Relaxed structures: amorphous B35Si26H25N14 at 2.157 g/cm³

A learned potential made each cell by melting and quenching, and DFT then relaxed it at 0 K.

A cell of the glass, at a fixed density (B43H30N17Si32), relaxed in r2SCAN+rVV10:
122
Lattice="10.7903 0 0 0 10.7903 0 0 0 10.7903" pbc="T T T"
B 4.494 1.987 0.348
Si 2.556 6.682 0.311
H 6.636 4.044 0.535
B 0.498 6.403 0.508
B 3.53 0.493 0.586
B 1.748 0.967 0.69
B 3.427 3.388 0.742
B 1.722 2.817 0.757
H 5.518 1.975 0.947
N 8.658 5.426 1.204
N 5.566 6.272 1.28
H 7.665 7.942 1.254
B 3.035 1.886 1.422
B 8.064 10.503 1.376
H 1.023 0.417 1.452
H 0.947 3.275 1.527
H 3.837 4.197 1.492
Si 6.96 5.096 1.528
H 10.37 9.2 1.476
Si 4.638 9.986 1.604
N 0.304 5.889 1.809
H 9.891 1.458 1.884
N 3.079 6.381 1.939
B 7.846 8.859 1.99
B 9.442 9.64 2.068
H 6.992 1.923 2.213
B 9.787 5.315 2.181
B 4.5 6.107 2.267
B 6.589 10.091 2.289
B 9.212 0.605 2.365
B 7.459 0.874 2.525
H 3.155 1.842 2.623
Si 1.687 6.018 2.904
N 6.85 4.67 3.182
N 9.706 4.575 3.401
Si 3.209 9.491 3.374
B 8.868 8.739 3.468
B 7.114 9.004 3.603
B 9.736 10.321 3.646
N 1.836 4.578 3.809
H 1.329 7.155 3.774
H 9.376 7.71 3.82
Si 5.322 5.23 3.867
B 6.863 10.739 3.929
B 8.484 0.786 3.979
H 5.09 1.659 3.991
H 0.005 1.673 4.094
Si 0.875 9.924 4.129
Si 8.197 4.191 4.187
N 4.292 3.997 4.445
Si 3.77 0.697 4.521
B 2.892 3.83 4.463
Si 0.265 4.176 4.496
H 3.481 7.097 4.549
B 4.009 8.173 4.589
B 8.295 9.954 4.614
B 5.82 0.953 4.827
B 8.052 2.224 4.757
Si 5.987 7.908 4.824
B 0.333 2.299 5.054
H 4.756 3.383 5.108
N 5.825 6.178 5.172
Si 2.279 2.206 5.515
N 8.312 5.12 5.702
B 6.735 2.067 5.839
N 0.084 5.352 5.811
H 2.718 5.863 6.028
Si 1.105 8.731 6.076
Si 3.462 9.058 6.22
Si 7.06 6.161 6.337
N 7.124 7.898 6.268
B 9.558 5.346 6.427
Si 1.375 6.36 6.369
Si 8.253 9.177 6.441
H 6.14 2.865 6.522
Si 4.841 0.17 6.604
H 10.225 0.244 6.664
Si 10.499 1.711 6.835
Si 8.284 2.267 7.175
Si 7.014 0.214 7.406
B 2.634 2.04 7.512
H 4.559 3.583 7.459
Si 10.202 8.94 7.713
N 9.412 5.595 7.849
H 2.097 10.361 7.843
H 1.85 4.345 7.895
N 6.703 5.67 7.967
B 3.998 1.158 8.095
N 1.296 6.536 8.112
B 3.952 2.905 8.218
H 4.067 5.209 8.174
Si 3.991 8.04 8.153
B 1.104 1.922 8.335
B 2.353 0.529 8.496
B 2.151 3.38 8.503
Si 5.148 6.135 8.497
N 7.856 3.228 8.568
Si 10.431 6.755 8.619
B 2.18 7.455 8.734
Si 8.078 4.971 8.804
H 7.843 8.014 9.076
Si 7.188 9.35 9.179
B 4.906 1.942 9.335
Si 6.939 1.883 9.262
H 1.696 8.136 9.607
Si 10.339 10.413 9.558
B 4.058 0.372 9.678
B 1.068 0.914 9.727
B 1.007 2.81 9.83
Si 4.993 9.341 9.778
H 10.73 3.341 9.94
B 4.183 3.391 9.981
H 4.965 4.294 10.011
B 2.41 3.817 10.244
B 2.41 10.737 10.227
Si 8.227 0.246 10.304
H 2.187 5.041 10.253
N 10.248 6.35 10.299
H 2.196 9.575 10.347
H 10.551 9.304 10.516
B 8.983 5.68 10.622
Si 4.886 7.02 10.636

A cell of the glass, at a fixed density (B42H31N17Si31), relaxed in r2SCAN+rVV10:
121
Lattice="10.7061 0 0 0 10.7061 0 0 0 10.7061" pbc="T T T"
B 7.787 3.896 0.218
B 3.525 4.949 0.152
B 8.375 5.565 0.249
Si 6.507 8.103 0.625
B 5.078 2.62 0.746
Si 8.533 9.208 0.739
B 10.428 2.988 0.87
B 3.487 3.331 0.857
B 0.32 4.765 0.908
Si 1.687 8.191 0.924
Si 5.163 10.001 0.862
B 4.918 4.357 1.051
Si 2 5.826 1.126
Si 0.755 1.281 1.23
Si 10.649 9.72 1.408
B 8.721 2.99 1.468
B 9.63 5.704 1.472
H 6.158 6.959 1.488
Si 7.162 0.189 1.556
H 5.478 1.93 1.614
H 2.722 3.07 1.747
B 8.241 4.675 1.722
H 9.843 6.784 2.03
B 9.939 4.108 2.135
H 5.241 4.874 2.065
Si 3.537 8.892 2.099
H 4.212 7.571 2.318
H 7.365 5.002 2.436
B 8.155 1.712 2.494
H 9.149 0.954 2.567
H 2.288 5.802 2.596
H 10.355 3.921 3.237
Si 1.215 1.094 3.442
H 3.858 5.725 3.427
H 4.622 1.777 3.494
B 5.027 2.893 3.65
Si 6.653 9.966 3.628
Si 9.25 6.086 3.692
N 3.241 9.277 3.814
N 6.353 3.239 3.906
N 8.278 7.483 3.914
B 7.391 2.241 3.951
Si 3.643 4.21 4.032
B 6.806 7.34 4.035
N 5.948 8.488 4.107
H 5.755 0.293 4.185
N 6.085 6.076 4.155
Si 8.898 0.814 4.316
B 8.991 8.753 4.308
B 2.362 10.284 4.266
B 4.627 6.137 4.436
N 0.085 6.316 4.424
N 8.216 9.959 4.379
N 10.56 0.692 4.501
N 8.515 4.846 4.603
Si 1.699 3.044 4.678
H 9.001 3.96 4.671
Si 4.349 8.181 4.703
N 10.385 8.823 4.732
Si 6.842 4.675 4.761
B 0.382 7.63 5.051
N 7.858 1.813 5.251
Si 0.648 4.986 5.388
B 0.11 10.178 5.41
H 2.194 5.656 5.548
H 5.467 0.816 5.645
N 1.781 10.338 5.699
N 1.374 7.628 6.11
Si 4.486 4.514 6.167
H 9.572 3.332 6.328
H 9.338 6.536 6.273
H 7.18 7.166 6.347
N 4.047 8.766 6.289
Si 2.046 1.387 6.389
N 5.648 1.424 6.446
N 6.215 4.529 6.35
B 6.993 1.932 6.451
H 10.306 10.278 6.514
B 1.757 6.266 6.608
Si 2.335 8.937 6.614
Si 4.182 2.204 6.977
B 9.787 4.128 7.186
B 9.466 5.818 7.202
H 7.393 2.497 7.415
B 0.443 5.251 7.379
B 6.696 4.477 7.718
Si 3.35 5.769 7.667
H 4.488 6.822 7.677
Si 7.819 7.046 7.675
H 8.849 8.141 7.763
H 10.554 6.252 7.945
H 8.424 0.994 8.021
Si 4.313 8.43 7.956
B 8.32 4.96 8.101
Si 0.75 1.746 8.31
B 0.303 3.804 8.298
N 2.666 8.908 8.309
H 6.874 9.714 8.724
B 4.187 2.994 8.805
B 5.604 4.039 8.987
Si 6.393 8.328 9.041
Si 9.36 1.194 9.152
B 3.933 4.723 9.172
B 1.399 3.488 9.337
H 6.216 1.491 9.381
B 8.88 4.523 9.659
Si 1.649 9.385 9.675
Si 9.985 9.731 9.698
B 5.515 2.384 9.757
B 2.909 3.575 9.917
H 10.487 6.599 9.9
Si 2.196 0.929 10.14
B 10.523 3.986 10.094
H 5.624 6.289 10.17
H 4.596 10.252 10.211
B 3.822 2.121 10.283
B 5.177 5.202 10.256
B 9.128 2.861 10.389
B 10.035 5.643 10.453
B 6.159 3.761 10.646
H 7.668 6.468 10.667

A cell of the glass, at a fixed density (B43H30N17Si32), relaxed in r2SCAN+rVV10:
122
Lattice="10.7903 0 0 0 10.7903 0 0 0 10.7903" pbc="T T T"
Si 6.107 6.421 0.103
B 10.007 1.564 0.187
B 1.543 6.156 0.185
H 7.037 9.327 0.181
B 8.596 0.544 0.276
B 3.14 6.703 0.351
H 1.654 1.202 0.541
B 1.538 4.441 0.516
H 3.719 2.914 0.592
B 4.358 5.536 0.726
B 10.182 10.72 0.761
H 9.968 2.509 0.914
Si 8.403 5.573 0.903
B 3.272 3.926 1.045
Si 9.09 7.878 1.349
Si 1.834 9.078 1.4
Si 3.657 10.581 1.523
Si 7.327 1.306 1.648
B 2.018 7.107 1.592
B 1.022 5.517 1.872
B 1.633 3.776 2.032
H 10.633 5.613 1.976
Si 6.802 8.149 1.998
H 0.904 2.852 2.131
B 4.387 4.829 2.235
B 3.69 6.556 2.156
Si 7.887 3.564 2.284
H 4.384 7.469 2.491
Si 10.417 10.041 2.513
Si 5.806 10.416 2.478
N 10.251 8.29 2.586
H 2.036 1.52 2.681
B 3.19 3.785 2.879
N 1.308 10.085 3.028
B 2.423 0.471 3.06
B 2.137 6.4 3.099
Si 6.017 4.486 3.26
H 10.463 1.788 3.377
H 3.613 2.8 3.395
B 1.87 4.691 3.436
Si 8.688 5.404 3.435
B 3.415 5.365 3.586
N 9.355 10.606 3.682
Si 6.748 6.619 3.828
H 1.891 7.184 3.921
B 9.736 1.129 4.068
N 5.167 10.697 4.099
Si 10.197 7.745 4.222
B 3.685 10.638 4.189
N 10.064 6.041 4.265
H 1.196 4.305 4.392
B 8.465 9.807 4.497
H 3.925 5.593 4.635
N 8.736 8.447 4.767
N 3.09 9.442 4.769
Si 1.416 9.699 4.794
B 2.439 1.163 5.021
B 6.02 10.046 5.1
N 7.405 10.556 5.12
N 0.672 8.241 5.309
N 9.331 1.495 5.379
Si 2.125 3.082 5.398
N 1.188 0.453 5.546
Si 6.196 3.99 5.548
H 7.702 4.06 5.589
B 10.343 5.534 5.563
B 7.954 7.575 5.621
B 8.063 0.886 5.778
N 5.498 8.839 5.785
H 3.172 4.004 5.884
H 9.702 4.589 5.932
B 6.358 7.685 5.902
B 1.39 7.231 6.146
H 8.533 6.683 6.198
Si 3.801 8.844 6.153
Si 10.76 1.465 6.407
N 0.642 5.97 6.403
N 0.798 3.047 6.482
N 2.777 7.485 6.627
Si 3.904 1.044 6.67
Si 5.778 5.968 6.752
H 9.395 9.484 6.772
N 7.559 1.361 7.028
Si 6.042 2.12 6.999
N 3.805 10.163 7.339
Si 0.628 4.532 7.47
Si 3.703 6.35 7.619
B 9.216 9.917 7.855
B 8.307 0.657 8.098
B 10.14 0.679 8.148
H 6.622 9.534 8.093
H 10.15 4.498 8.224
H 0.384 8.393 8.483
H 1.757 10.753 8.511
Si 3.565 2.53 8.55
Si 2.601 4.611 8.646
H 8.259 5.187 8.644
B 7.622 9.933 8.626
Si 6.793 5.375 8.757
Si 5.769 3.315 8.967
H 8.611 7.666 9.018
B 10.558 9.267 9.022
Si 4.204 9.929 8.963
H 0.62 2.575 9.078
B 0.768 0.019 9.163
B 8.85 8.828 9.181
H 8.653 2.782 9.307
B 0.047 1.598 9.437
Si 4.623 7.637 9.435
B 9.027 1.654 9.464
B 7.588 0.544 9.649
H 0.772 6.614 10.187
Si 3.955 0.971 10.314
B 7.937 9.806 10.333
Si 6.161 1.652 10.45
B 2.891 5.156 10.506
H 3.349 7.801 10.506
H 0.788 3.823 10.628
H 9.302 5.032 10.634
B 0.519 9.795 10.627
B 9.632 9.19 10.701
B 0.723 0.742 10.762

A cell of the glass, at a fixed density (B41H30N17Si31), relaxed in r2SCAN+rVV10:
119
Lattice="10.6796 0 0 0 10.6796 0 0 0 10.6796" pbc="T T T"
N 0.188 5.64 0.084
Si 2.724 2.39 0.189
N 6.625 3.941 0.317
N 3.965 5.999 0.329
H 3.609 8.621 0.274
Si 3.131 0.174 0.449
Si 5.601 2.508 0.394
B 6.099 9.976 0.686
N 4.083 3.246 0.81
Si 3.001 7.388 0.844
B 7.654 10.605 0.814
Si 9.321 2.582 0.984
H 7.601 7.951 1.281
B 6.386 1.036 1.548
Si 4.036 4.748 1.534
B 0.091 5.653 1.546
Si 0.871 2.448 1.567
B 6.719 4.512 1.636
Si 10.479 9.272 1.583
B 4.767 10.507 1.586
H 5.191 7.789 1.701
B 7.302 9.035 1.685
Si 1.39 0.214 1.92
B 8.259 1.092 1.911
B 5.465 8.912 1.94
B 8.743 10.049 2.04
H 9.385 5.652 2.083
H 0.154 6.752 2.061
Si 8.6 4.311 2.375
N 5.574 4.869 2.386
Si 1.099 4.434 2.73
N 2.741 5.068 2.661
B 4.623 9.844 3.116
Si 2.992 6.739 3.162
B 5.637 0.613 3.346
B 7.232 1.411 3.297
B 6.249 9.507 3.334
H 1.868 10.639 3.321
B 7.921 9.327 3.411
B 8.591 0.261 3.472
H 3.86 2.717 3.635
H 10.192 2.411 3.689
Si 0.325 8.316 3.663
H 3.728 9.522 3.813
Si 5.7 5.38 4.023
B 9.784 3.462 4.08
N 9.639 7.309 4.086
H 9.615 0.473 4.188
N 0 4.589 4.193
N 4.409 6.581 4.166
N 1.751 7.37 4.173
B 8.35 7.92 4.212
B 7.092 10.609 4.267
H 1.343 2.128 4.516
Si 7.813 2.948 4.478
Si 4.595 1.856 4.611
Si 10.061 5.978 5.083
Si 7.19 6.626 5.213
Si 10.673 10.012 5.35
H 3.32 3.979 5.536
Si 5.975 3.568 5.647
B 4.404 6.796 5.585
B 1.835 6.925 5.574
H 3.091 9.674 5.586
B 1.586 2.131 5.68
N 8.56 5.697 5.912
B 3.286 1.477 6.127
N 0.589 6.574 6.209
Si 6.883 10.213 6.185
B 2.836 3.173 6.266
N 3.115 6.752 6.281
N 5.701 6.851 6.286
B 1.225 0.522 6.434
H 0.59 4.396 6.414
Si 9.091 2.29 6.453
H 5.691 9.396 6.49
B 2.866 10.393 6.506
Si 8.922 9.19 6.622
H 9.013 7.735 6.723
B 1.187 3.465 6.751
B 0.342 1.997 6.899
B 8.658 5.656 7.34
B 3.703 2.452 7.635
B 0.422 6.348 7.631
B 3.914 0.696 7.662
B 5.733 6.952 7.718
H 5.093 0.608 7.803
Si 7.606 0.996 7.763
Si 7.441 3.297 7.757
B 1.651 10.115 7.782
H 4.757 2.937 7.902
B 2.442 3.552 7.919
H 7.613 5.623 7.944
Si 3.076 6.321 7.918
H 0.879 9.203 7.877
N 9.83 5.89 8.146
B 3.299 9.866 8.062
B 0.89 2.825 8.345
H 6.678 7.402 8.27
B 1.023 1.041 8.445
H 2.922 4.609 8.394
H 3.932 8.918 8.382
N 1.558 6.617 8.538
N 4.626 6.519 8.604
Si 8.657 9.818 8.816
B 2.435 2.165 8.935
H 7.373 9.086 9.004
B 2.639 0.289 9.096
H 0.117 3.347 9.083
H 0.141 0.736 9.21
H 5.482 1.927 9.716
Si 9.397 5.951 9.868
Si 8.096 3.887 10.031
B 4.961 6.329 10.013
Si 1.113 7.026 10.179
Si 9.902 8.34 10.192
H 5.868 9.722 10.22
H 6.105 6.529 10.306
H 8.126 0.097 10.406

A cell of the glass, at a fixed density (B43H30N17Si31), relaxed in r2SCAN+rVV10:
121
Lattice="10.728 0 0 0 10.728 0 0 0 10.728" pbc="T T T"
H 3.484 2.899 0.014
H 6.813 5.157 0.079
B 9.747 8.896 0.134
B 2.903 1.88 0.211
Si 5.867 3.651 0.337
H 9.462 1.881 0.427
B 6.878 7.836 0.361
H 3.813 8.816 0.387
B 3.089 9.751 0.544
B 10.466 1.283 0.687
N 2.906 5.402 0.684
B 10.704 10.2 0.725
H 1.955 5.725 0.786
B 9.293 6.046 0.82
N 7.096 2.613 0.954
H 1.539 8.121 1.031
B 8.278 8.671 1.026
B 1.547 9.309 1.031
B 3.715 0.576 1.103
B 7.974 6.985 1.434
B 9.595 7.628 1.43
H 9.885 5.206 1.483
N 5.04 4.462 1.644
B 0.881 2.007 1.825
B 3.638 4.964 1.778
Si 7.625 10.443 1.757
H 9.753 3.444 1.934
B 2.622 1.496 2.034
Si 5.875 8.66 2
Si 5.226 0.059 2.239
B 2.524 10.31 2.214
B 10.493 0.641 2.284
H 0.775 3.098 2.263
H 8.099 4.49 2.342
B 7.38 2.333 2.368
B 0.677 9.922 2.379
B 9.27 4.324 2.548
H 7.488 6.653 2.455
H 3.209 2.253 2.759
B 1.351 0.753 2.964
Si 10.582 8.164 3.115
H 3.139 9.754 3.08
Si 8.765 1.066 3.209
Si 5.689 4.216 3.225
N 6.362 2.698 3.353
B 2.983 4.847 3.394
H 2.894 7.231 3.577
N 1.61 5.071 3.848
N 9.733 4.74 3.866
H 1.47 1.029 4.115
N 6.654 5.336 4.135
Si 1.533 6.856 4.107
Si 5.612 1.364 4.164
Si 6.798 8.749 4.231
N 4.24 4.417 4.279
B 0.383 4.489 4.455
Si 8.352 5.455 4.716
Si 8.819 7.796 4.716
Si 7.455 0.235 4.971
N 4.337 1.962 5.231
Si 5.337 5.736 5.199
B 3.934 3.332 5.343
H 9.16 2.097 5.543
Si 3.19 9.265 5.543
N 0.4 3.815 5.733
Si 5.113 7.986 5.705
H 0.769 10.435 5.68
N 8.316 4.464 6.172
Si 9.59 3.258 6.313
Si 3.893 0.635 6.439
Si 1.639 7.68 6.368
N 3.234 3.965 6.464
N 5.525 4.843 6.671
B 0.445 0.189 6.756
Si 8.587 8.86 6.789
B 9.588 10.693 6.935
B 7.907 0.219 6.973
Si 1.639 3.531 6.96
Si 7.001 4.292 7.213
B 4.158 4.741 7.258
Si 5.948 10.596 7.537
Si 1.876 1.319 7.556
Si 0.144 9.084 7.579
H 10.175 6.401 7.699
Si 5.5 8.345 8.045
N 9.626 2.911 8.054
N 1.132 4.639 8.24
H 7.311 5.59 8.183
Si 2.041 6.173 8.153
N 6.905 3.043 8.318
N 3.683 5.628 8.252
Si 8.203 1.834 8.443
B 8.328 7.876 8.472
H 4.586 3.428 8.599
H 4.107 8.363 8.598
H 4.355 6.248 8.687
B 9.614 6.751 8.69
B 7.981 6.262 8.947
Si 10.42 4.116 9.03
B 5.563 2.999 9.138
H 10.373 0.467 9.168
B 9.883 8.373 9.234
H 1.774 9.311 9.198
H 1.905 7.022 9.337
B 6.889 7.623 9.408
H 4.202 10.629 9.378
Si 5.474 1.019 9.459
B 1.978 1.118 9.574
H 7.771 9.987 9.625
B 9.303 5.577 9.918
B 8.15 8.898 9.95
B 0.434 0.541 10.054
B 1.806 10.105 10.09
B 3.368 0.331 10.201
H 0.686 3.222 10.297
H 3.233 5.397 10.453
B 10.31 7.063 10.49
H 0.718 6.782 10.59
Si 7.425 1.145 10.681
B 1.089 2.087 10.726
B 7.596 6.084 10.66

A cell of the glass, at a fixed density (B42H31N17Si32), relaxed in r2SCAN+rVV10:
122
Lattice="10.7686 0 0 0 10.7686 0 0 0 10.7686" pbc="T T T"
Si 5.253 1.104 0.127
N 4.635 2.798 0.137
H 8.718 5.791 0.386
Si 3.286 10.55 0.415
Si 9.898 9.3 0.548
B 8.835 1.512 0.627
H 2.717 5.169 0.721
B 7.506 5.708 0.72
Si 6.418 7.407 0.671
Si 0.095 1.935 0.781
H 4.723 5.307 0.788
B 9.137 3.084 0.902
Si 5.524 4.083 0.879
B 0.606 6.68 0.88
B 2.086 7.727 0.981
B 2.075 5.92 1.371
Si 7.235 0.507 1.503
B 0.459 8.271 1.603
Si 7.877 9.003 1.604
H 7.576 5.46 1.879
H 0.099 4.359 2.047
H 0.582 1.468 2.102
B 8.21 2.242 2.169
B 0.574 5.438 2.161
H 3.979 6.738 2.3
H 9.16 6.814 2.262
B 10.347 6.876 2.283
B 2.799 7.073 2.448
N 5.858 3.73 2.533
B 1.852 8.55 2.619
B 6.586 2.446 2.731
Si 5.348 7.432 2.743
Si 2.991 10.147 2.704
B 2.009 5.704 3.151
B 0.345 8.033 3.339
H 1.639 2.895 3.506
Si 6.473 0.001 3.586
H 2.519 0.629 3.629
H 10.642 0.455 3.664
H 2.627 4.854 3.705
B 0.458 6.328 3.711
N 6.062 1.639 3.896
Si 8.912 3.041 3.851
Si 6.385 4.68 3.859
N 8.16 4.65 3.941
B 1.881 7.32 3.912
N 5.798 6.289 3.979
Si 8.327 8.688 3.961
H 10.302 8.753 3.988
Si 4.75 9.342 3.953
B 0.317 0.985 4.631
B 1.34 2.427 4.554
H 10.576 4.702 4.661
N 7.713 10.101 4.735
B 2.053 0.85 4.865
N 10.526 5.7 4.938
N 8.067 7.337 5.005
H 2.371 7.487 4.979
H 8.091 2.424 5.148
Si 8.76 5.758 5.094
B 10.5 2.559 5.167
Si 6.55 2.272 5.34
H 4.434 0.81 5.409
H 3.478 3.354 5.389
N 6.065 3.876 5.431
Si 6.307 7.15 5.452
H 2.634 9.285 5.53
B 2.659 2.598 5.808
B 5.222 8.727 5.82
H 10.747 9.487 5.771
B 3.396 0.912 5.957
B 1.042 3.383 6.044
B 2.344 10.304 6.036
B 0.542 10.504 6.044
H 9.029 0.801 6.112
B 10.201 1.093 6.109
Si 7.576 10.479 6.415
H 4.212 8.261 6.478
H 5.68 9.626 6.504
N 8.33 5.139 6.641
Si 0.703 5.284 6.574
N 6.681 1.207 6.652
Si 6.658 4.651 6.846
N 5.817 6.135 6.819
B 10.721 2.462 7.044
B 3.159 1.885 7.38
B 3.111 0.153 7.492
B 1.719 2.846 7.547
H 7.438 7.464 7.472
B 0.196 0.711 7.602
B 1.491 10.286 7.578
Si 4.591 7.004 7.663
H 9.942 3.007 7.753
Si 2.335 6.425 7.821
H 4.092 2.407 7.92
Si 9.437 5.441 7.945
B 8.346 8.02 7.982
B 8.165 9.687 8.073
H 3.986 10.359 8.066
Si 6.804 1.873 8.246
N 6.556 3.6 8.226
B 1.833 1.125 8.307
N 9.378 7.134 8.455
H 8.313 1.709 8.581
Si 9.507 0.209 8.835
Si 1.756 8.569 8.805
Si 2.22 4.261 9.039
N 8.735 4.558 9.247
Si 6.521 9.921 9.222
N 5.973 0.858 9.316
B 7.342 4.239 9.297
Si 10.442 7.939 9.552
Si 4.877 8.229 9.747
H 0.976 4.462 9.848
Si 1.994 1.5 10.257
B 3.371 3.002 10.253
H 0.09 6.451 10.516
B 2.971 8.634 10.478
H 7.208 9.847 10.552
B 9.798 0.362 10.725
B 8.651 4.364 10.738
N 6.954 4.467 10.693
